Computed properties of YCuSe2 (C2/m)

The starting structure is a guess, made by putting other elements into another crystal's structure, and relaxing or resizing it with learned potentials.

Structure relaxed by HSE06 in our DFT code. Also run on that structure: SCAN (VASP). Relaxed separately: r2SCAN (our DFT code) and the machine-learned potential PET-OMAD-S.

Computing times, on virtual CPUs of a shared AMD EPYC server
Method | k-points | One run
HSE06 (our DFT code) | 4×3×4 | 79 s on 2 CPUs
r2SCAN (our DFT code) | 6×4×6 | 97 s on 1 CPU
SCAN (VASP) | 6×4×6 | not given
mTASK (VASP) | 6×4×6 | not given
HSE12s (our DFT code) | 4×3×4 | 54 s on 2 CPUs
PET-OMAD-S | n/a | under 1 s on 1 CPU
One run is the wall time to compute the 8-atom cell from scratch, at fixed geometry with those k-points, plus any analysis of its bands, orbitals and charges, which differs between methods. Semilocal runs correct the energies, forces and stresses of HSE06 (our DFT code) and HSE12s (our DFT code) for a coarse k-mesh, and a single run's time leaves them out.

The HSE06 k-mesh is coarse, which can put its gap about 0.05 eV off.

data_YCuSe2
_symmetry_space_group_name_H-M 'C2/m'
_symmetry_Int_Tables_number 12
_cell_length_a 14.714
_cell_length_b 4.083
_cell_length_c 7.111
_cell_angle_alpha 90
_cell_angle_beta 118.32
_cell_angle_gamma 90
loop_
_atom_site_label
_atom_site_fract_x
_atom_site_fract_y
_atom_site_fract_z
Cu1 0.0623 0 0.3989
Se1 0.1284 0 0.7947
Se2 0.6225 0 0.2942
Y1 0.25 0 0.2549

Band gap (eV): HSE06 gives 2.09, r2SCAN gives 1.40, SCAN gives 1.51
Formation energy (eV/atom): HSE06 gives −1.475, r2SCAN gives −1.440, PET-OMAD-S gives −1.246
Volume per atom (Å³): HSE06 gives 23.51, r2SCAN gives 23.17, PET-OMAD-S gives 22.25
Bulk modulus (GPa): HSE06 gives 51, r2SCAN gives 56, PET-OMAD-S gives 55
Harmonic-mean electron mass (m_e): r2SCAN gives 0.907
Harmonic-mean hole mass (m_e): HSE06 gives 0.56, r2SCAN gives 0.48, SCAN gives 0.48
Shear modulus (GPa): HSE06 gives 27, r2SCAN gives 29, PET-OMAD-S gives 26
Debye temperature from elasticity (K): HSE06 gives 257, r2SCAN gives 264, PET-OMAD-S gives 249

At 0 K, PBEsol in our DFT code finds no imaginary vibration at the zone centre.